Relaxed structures from a DFT study of a 5-layer stack of WSe2 in AbA BcB CaC BcB CbC stacking; sites lettered from the bottom, anions in capitals

They can include metastable forms, forms that only their symmetry keeps from distorting, and reference structures, such as a clean host or a free molecule. Many lattices were held, and may come from another functional.

A free-standing sheet (10 Se and 5 W atoms), relaxed in r2SCAN+rVV10:
15
Lattice="2.8606 -1.6516 0 2.8606 1.6516 0 0 0 44" pbc="T T F"
Se 0 0 7.114
W 1.907 0 8.781
Se 0 0 10.449
Se 1.907 0 13.728
W 3.814 0 15.395
Se 1.907 0 17.063
Se 3.814 0 20.334
W 0 0 22.002
Se 3.814 0 23.669
Se 1.907 0 26.942
W 3.814 0 28.61
Se 1.907 0 30.278
Se 3.814 0 33.544
W 1.907 0 35.212
Se 3.814 0 36.879

A free-standing sheet (10 Se and 5 W atoms), relaxed in rev-vdW-DF2:
15
Lattice="2.857 -1.6495 0 2.857 1.6495 0 0 0 44" pbc="T T F"
Se 0 0 7.193
W 1.905 0 8.879
Se 0 0 10.568
Se 1.905 0 13.752
W 3.809 0 15.439
Se 1.905 0 17.128
Se 3.809 0 20.313
W 0 0 22.001
Se 3.809 0 23.688
Se 1.905 0 26.874
W 3.809 0 28.563
Se 1.905 0 30.251
Se 3.809 0 33.428
W 1.905 0 35.117
Se 3.809 0 36.804

A free-standing sheet (10 Se and 5 W atoms), relaxed in optB86b-vdW:
15
Lattice="2.855 -1.6483 0 2.855 1.6483 0 0 0 44" pbc="T T F"
Se 0 0 7.166
W 1.903 0 8.852
Se 0 0 10.542
Se 1.903 0 13.739
W 3.807 0 15.426
Se 1.903 0 17.116
Se 3.807 0 20.313
W 0 0 22.001
Se 3.807 0 23.689
Se 1.903 0 26.888
W 3.807 0 28.577
Se 1.903 0 30.266
Se 3.807 0 33.453
W 1.903 0 35.143
Se 3.807 0 36.83

A free-standing sheet (10 Se and 5 W atoms), relaxed in LDA:
15
Lattice="2.8167 -1.6262 0 2.8167 1.6262 0 0 0 44" pbc="T T F"
Se 0 0 7.474
W 1.878 0 9.144
Se 0 0 10.818
Se 1.878 0 13.898
W 3.756 0 15.569
Se 1.878 0 17.243
Se 3.756 0 20.329
W 0 0 22.002
Se 3.756 0 23.674
Se 1.878 0 26.763
W 3.756 0 28.436
Se 1.878 0 30.109
Se 3.756 0 33.174
W 1.878 0 34.848
Se 3.756 0 36.518
